Relaxed structures: P4/nmm PbClF(001) on P42/mnm MgF2(100)

5 cells of PbClF(001) on 6 of MgF2(100), with [2-10] along [001]; the film is strained by +0.4% and −0.7% in the plane and +0.4% along its normal. The learned potential PET-MAD placed the film on the substrate, for up to three pairs of terminations. DFT then relaxed up to 6 Å on each side of the interface, with the rest of the substrate held and the rest of the film rigid, and the same atoms of each slab alone.

The interface (30 Cl, 126 F, 48 Mg and 30 Pb atoms), relaxed in r2SCAN+rVV10:
234
Lattice="9.08 0 0 0 9.1727 0 0 0 53.76" pbc="T T F"
F -0.001 1.638 6.998
F 3.026 1.638 6.998
F 6.052 1.638 6.998
F -0.001 6.224 6.998
F 3.026 6.224 6.998
F 6.052 6.224 6.998
Mg 1.513 2.237 7.98
Mg 4.539 2.237 7.98
Mg 7.566 2.237 7.98
Mg 1.513 6.823 7.98
Mg 4.539 6.823 7.98
Mg 7.566 6.823 7.98
F 0 3.308 8.827
F 3.026 3.308 8.827
F 6.053 3.308 8.827
F 0 7.894 8.827
F 3.026 7.894 8.827
F 6.053 7.894 8.827
F 1.513 0.953 9.44
F 4.539 0.953 9.44
F 7.566 0.953 9.44
F 1.513 5.539 9.44
F 4.539 5.539 9.44
F 7.566 5.539 9.44
Mg -0.001 0.003 10.318
Mg 3.026 0.003 10.318
Mg 6.053 0.003 10.318
Mg -0.001 4.589 10.318
Mg 3.026 4.589 10.318
Mg 6.053 4.589 10.318
F 1.513 3.659 11.207
F 4.54 3.659 11.207
F 7.566 3.659 11.207
F 1.513 8.246 11.207
F 4.54 8.246 11.207
F 7.566 8.246 11.207
F 0 1.375 11.727
F 3.027 1.375 11.727
F 6.053 1.375 11.727
F 0 5.961 11.727
F 3.027 5.961 11.727
F 6.053 5.961 11.727
Mg 1.513 2.293 12.628
Mg 4.54 2.293 12.628
Mg 7.567 2.293 12.628
Mg 1.513 6.88 12.628
Mg 4.54 6.88 12.628
Mg 7.567 6.88 12.628
F 0 3.198 13.533
F 3.027 3.198 13.533
F 6.053 3.198 13.533
F 0 7.784 13.533
F 3.027 7.784 13.533
F 6.053 7.784 13.533
F 1.513 0.905 14.016
F 4.54 0.905 14.016
F 7.567 0.905 14.016
F 1.513 5.491 14.016
F 4.54 5.491 14.016
F 7.567 5.491 14.016
Mg 0 0 14.921
Mg 3.027 0 14.921
Mg 6.053 0 14.921
Mg 0 4.586 14.921
Mg 3.027 4.586 14.921
Mg 6.053 4.586 14.921
F 1.513 3.682 15.826
F 4.54 3.682 15.826
F 7.567 3.682 15.826
F 1.513 8.268 15.826
F 4.54 8.268 15.826
F 7.567 8.268 15.826
F 0 1.388 16.309
F 3.027 1.388 16.309
F 6.053 1.388 16.309
F 0 5.975 16.309
F 3.027 5.975 16.309
F 6.053 5.975 16.309
Mg 1.513 2.293 17.214
Mg 4.54 2.293 17.214
Mg 7.567 2.293 17.214
Mg 1.513 6.88 17.214
Mg 4.54 6.88 17.214
Mg 7.567 6.88 17.214
F 0 3.198 18.119
F 3.027 3.198 18.119
F 6.053 3.198 18.119
F 0 7.784 18.119
F 3.027 7.784 18.119
F 6.053 7.784 18.119
F 1.513 0.905 18.603
F 4.54 0.905 18.603
F 7.567 0.905 18.603
F 1.513 5.491 18.603
F 4.54 5.491 18.603
F 7.567 5.491 18.603
Mg 0 0 19.507
Mg 3.027 0 19.507
Mg 6.053 0 19.507
Mg 0 4.586 19.507
Mg 3.027 4.586 19.507
Mg 6.053 4.586 19.507
F 1.497 3.667 20.396
F 4.543 3.655 20.406
F 7.58 3.667 20.414
F 1.515 8.248 20.381
F 4.538 8.248 20.413
F 7.567 8.243 20.406
F 3.025 1.359 20.939
F 3.064 5.941 20.938
F 9.048 5.95 20.915
F 6.064 1.365 20.955
F 9.07 1.368 20.961
F 6.047 5.933 20.969
Mg 1.499 2.308 21.811
Mg 1.511 6.865 21.753
Mg 4.541 2.296 21.854
Mg 7.577 2.326 21.851
Mg 4.558 6.898 21.859
Mg 7.554 6.873 21.854
F 2.975 3.285 22.611
F 0.025 7.829 22.635
F 6.082 3.28 22.669
F 2.995 7.799 22.687
F 6.065 7.874 22.686
F 0.024 3.256 22.818
F 1.487 5.536 23.162
F 1.541 1.018 23.293
F 4.532 0.99 23.335
F 7.567 1.056 23.36
F 4.572 5.634 23.421
F 7.533 5.586 23.388
Mg 3.035 4.567 24.047
Mg 3.03 9.073 24.135
Mg 9.077 9.13 24.05
Mg 6.016 4.436 24.229
Mg 6.08 9.135 24.216
Mg 0.005 4.672 24.25
F 4.431 3.454 24.731
F 4.556 8.321 25.016
F 7.635 8.299 24.961
F 1.453 8.524 25.093
F 7.589 3.849 25.209
F 1.636 4.564 25.349
Cl 6.433 1.065 26.811
Cl 1.096 2.319 26.974
Cl 4.984 4.834 27.034
Cl 8.557 6.213 26.986
Cl 3.011 8.14 27.449
Pb 7.574 3.57 27.993
Pb 2.043 5.404 28.105
Pb 0.313 9.042 28.137
Pb 3.924 1.747 28.208
Pb 5.756 7.287 28.163
F 4.851 0.019 29.64
F 2.054 0.829 29.645
F 8.432 1.71 29.577
F 5.727 2.697 29.563
F 3.014 3.579 29.601
F 0.307 4.454 29.578
F 6.674 5.455 29.598
F 3.995 6.331 29.644
F 1.18 7.153 29.64
F 7.555 8.18 29.664
Pb 6.675 0.857 31.114
Pb 1.175 2.658 31.09
Pb 4.851 4.51 31.077
Pb 8.445 6.313 31.099
Pb 3.016 8.143 31.099
Cl 3.925 1.745 32.149
Cl 7.557 3.58 32.149
Cl 2.109 5.414 32.149
Cl 5.741 7.249 32.149
Cl 0.293 9.083 32.149
Cl 6.649 0.828 34.294
Cl 1.201 2.663 34.294
Cl 4.833 4.497 34.294
Cl 8.465 6.332 34.294
Cl 3.017 8.166 34.294
Pb 3.925 1.746 35.347
Pb 7.557 3.58 35.347
Pb 2.109 5.415 35.347
Pb 5.741 7.249 35.347
Pb 0.293 9.084 35.347
F 2.11 0.829 36.833
F 8.466 1.746 36.836
F 5.742 2.663 36.833
F 3.018 3.581 36.836
F 0.294 4.498 36.833
F 6.65 5.415 36.836
F 3.926 6.332 36.833
F 1.202 7.25 36.836
F 7.558 8.167 36.833
F 4.834 9.084 36.836
Pb 6.651 0.832 38.319
Pb 1.202 2.667 38.319
Pb 4.835 4.501 38.319
Pb 8.466 6.336 38.319
Pb 3.018 8.17 38.319
Cl 3.925 1.745 39.373
Cl 7.557 3.58 39.373
Cl 2.109 5.414 39.373
Cl 5.741 7.249 39.373
Cl 0.293 9.083 39.373
Cl 6.649 0.828 41.517
Cl 1.201 2.663 41.517
Cl 4.833 4.497 41.517
Cl 8.465 6.332 41.517
Cl 3.017 8.166 41.517
Pb 3.925 1.747 42.586
Pb 7.556 3.581 42.586
Pb 2.109 5.416 42.586
Pb 5.74 7.25 42.586
Pb 0.293 9.085 42.586
F 2.112 0.827 44.073
F 8.466 1.747 44.075
F 5.744 2.662 44.073
F 3.018 3.582 44.075
F 0.296 4.496 44.073
F 6.651 5.416 44.075
F 3.928 6.331 44.073
F 1.202 7.251 44.075
F 7.56 8.165 44.073
F 4.835 9.085 44.075
Pb 6.642 0.831 45.57
Pb 1.194 2.666 45.57
Pb 4.826 4.5 45.57
Pb 8.458 6.335 45.57
Pb 3.01 8.169 45.57
Cl 3.928 1.746 46.661
Cl 7.56 3.581 46.661
Cl 2.112 5.415 46.661
Cl 5.744 7.25 46.661
Cl 0.296 9.084 46.661

The strained slab of P4/nmm PbClF(001) alone (30 Cl, 30 F and 30 Pb atoms), relaxed in r2SCAN+rVV10:
90
Lattice="9.08 0 0 0 9.1727 0 0 0 33.6" pbc="T T F"
Cl 6.644 0.82 7.014
Cl 1.197 2.655 7.013
Cl 4.829 4.489 7.014
Cl 8.46 6.324 7.013
Cl 3.012 8.159 7.014
Pb 3.916 1.738 8.096
Pb 7.548 3.572 8.095
Pb 2.1 5.407 8.095
Pb 5.732 7.241 8.095
Pb 0.284 9.076 8.095
F 2.102 0.819 9.578
F 8.458 1.736 9.574
F 5.735 2.654 9.578
F 3.01 3.571 9.574
F 0.287 4.489 9.578
F 6.642 5.405 9.574
F 3.918 6.323 9.577
F 1.195 7.239 9.574
F 7.55 8.158 9.577
F 4.827 9.074 9.574
Pb 6.642 0.82 11.058
Pb 1.194 2.654 11.057
Pb 4.826 4.489 11.057
Pb 8.458 6.323 11.057
Pb 3.01 8.158 11.057
Cl 3.918 1.736 12.116
Cl 7.55 3.571 12.116
Cl 2.102 5.405 12.116
Cl 5.734 7.24 12.116
Cl 0.286 9.074 12.116
Cl 6.642 0.819 14.261
Cl 1.194 2.654 14.261
Cl 4.826 4.488 14.261
Cl 8.458 6.323 14.261
Cl 3.01 8.158 14.261
Pb 3.918 1.737 15.314
Pb 7.55 3.571 15.314
Pb 2.102 5.406 15.314
Pb 5.734 7.24 15.314
Pb 0.286 9.075 15.314
F 2.103 0.82 16.8
F 8.46 1.737 16.803
F 5.735 2.654 16.8
F 3.011 3.572 16.803
F 0.287 4.489 16.8
F 6.644 5.406 16.803
F 3.919 6.323 16.8
F 1.196 7.241 16.803
F 7.551 8.158 16.8
F 4.827 9.075 16.803
Pb 6.644 0.823 18.286
Pb 1.196 2.658 18.286
Pb 4.828 4.492 18.286
Pb 8.46 6.327 18.286
Pb 3.012 8.161 18.286
Cl 3.918 1.736 19.339
Cl 7.55 3.571 19.339
Cl 2.102 5.405 19.339
Cl 5.734 7.24 19.339
Cl 0.286 9.074 19.339
Cl 6.642 0.819 21.484
Cl 1.194 2.654 21.484
Cl 4.826 4.488 21.484
Cl 8.458 6.323 21.484
Cl 3.01 8.158 21.484
Pb 3.918 1.738 22.552
Pb 7.55 3.572 22.552
Pb 2.102 5.407 22.552
Pb 5.734 7.241 22.552
Pb 0.286 9.076 22.552
F 2.105 0.818 24.04
F 8.46 1.738 24.042
F 5.737 2.653 24.04
F 3.012 3.573 24.042
F 0.289 4.487 24.04
F 6.644 5.407 24.042
F 3.921 6.322 24.04
F 1.196 7.242 24.042
F 7.553 8.156 24.04
F 4.828 9.076 24.042
Pb 6.636 0.822 25.537
Pb 1.188 2.657 25.537
Pb 4.819 4.491 25.537
Pb 8.451 6.326 25.537
Pb 3.003 8.16 25.537
Cl 3.922 1.737 26.628
Cl 7.554 3.572 26.628
Cl 2.106 5.406 26.628
Cl 5.738 7.241 26.628
Cl 0.29 9.075 26.628
